Relaxed surfaces of Zr2CO (P63/mmc)

Miller indices refer to the conventional cell with roughly a = 3.3 Å, c = 10.9 Å. A slab's termination, or an adsorbate's site, needn't be the most stable one. Unless it was free, the lattice is the bulk crystal's, which may come from another functional.

A (0001) slab (4 C, 4 O and 8 Zr atoms), relaxed in r2SCAN:
16
Lattice="3.2477 0 0 0 5.6252 0 0 0 26.2239" pbc="T T F"
O 1.624 0.875 7.896
Zr 0 1.844 8.91
Zr 1.624 4.762 9.027
C 0 0.018 10.336
C 1.624 2.803 10.306
Zr 1.624 0.962 11.594
Zr 0 3.729 11.564
O 0 1.881 13.115
O 1.624 4.694 13.109
Zr 0 3.775 14.63
Zr 1.624 0.916 14.659
C 1.624 2.831 15.888
C 0 5.616 15.918
Zr 0 1.949 17.197
Zr 1.624 4.657 17.314
O 0 3.687 18.328

A (0001) slab (2 C, 2 O and 4 Zr atoms), relaxed in r2SCAN with the first 4 atoms held:
8
Lattice="3.2477 0 0 -1.6239 2.8126 0 0 0 24.6768" pbc="T T F"
C 0 0 10.306
Zr 1.624 0.938 11.565
O 0 1.875 13.112
Zr 1.624 0.938 14.659
O 1.624 0.938 7.917
Zr 0 1.875 8.875
C 0 0 15.903
Zr 0 1.875 17.201

A (0001) slab (4 C, 4 O and 8 Zr atoms), relaxed in RPBE:
16
Lattice="3.2724 0 0 0 5.668 0 0 0 26.3551" pbc="T T F"
O 1.636 4.791 7.897
Zr 0 3.82 8.946
Zr 1.636 0.865 9.058
C 1.636 2.84 10.33
C 0 5.649 10.367
Zr 0 1.911 11.601
Zr 1.636 4.696 11.633
O 1.636 0.935 13.181
O 0 3.769 13.174
Zr 0 1.862 14.723
Zr 1.636 4.745 14.754
C 0 0.006 16.025
C 1.636 2.815 15.988
Zr 0 3.698 17.297
Zr 1.636 0.986 17.409
O 0 1.957 18.458

A (0001) slab with H added as an adsorbate (8 C, 1 H, 8 O and 16 Zr atoms), relaxed in RPBE with the first 18 atoms held:
33
Lattice="3.2724 5.668 0 -3.2724 5.668 0 0 0 26.3551" pbc="T T F"
O -1.636 4.791 6.647
O 1.636 4.791 6.647
Zr 0 3.82 7.696
Zr 0 9.488 7.696
Zr -1.636 6.532 7.808
Zr 1.636 6.532 7.808
C -1.636 2.84 9.08
C 1.636 2.84 9.08
C 0 5.649 9.117
C 0 11.317 9.117
Zr 0 1.911 10.351
Zr -1.636 4.696 10.383
Zr 1.636 4.696 10.383
Zr 0 7.579 10.351
O 0 3.769 11.924
O -1.636 6.603 11.931
O 1.636 6.603 11.931
O 0 9.437 11.924
Zr 0.008 1.86 13.469
Zr -1.636 4.732 13.493
Zr 1.636 4.725 13.504
Zr -0.008 7.528 13.469
C -1.636 8.476 14.739
C 1.636 8.485 14.744
C -3.262 5.663 14.766
C -0.01 5.664 14.766
Zr 0.002 3.704 16.048
Zr -0.002 9.372 16.048
Zr -1.636 6.65 16.128
Zr 1.636 6.667 16.145
H -1.637 4.688 17.095
O -0.028 1.918 17.195
O 0.027 7.585 17.196
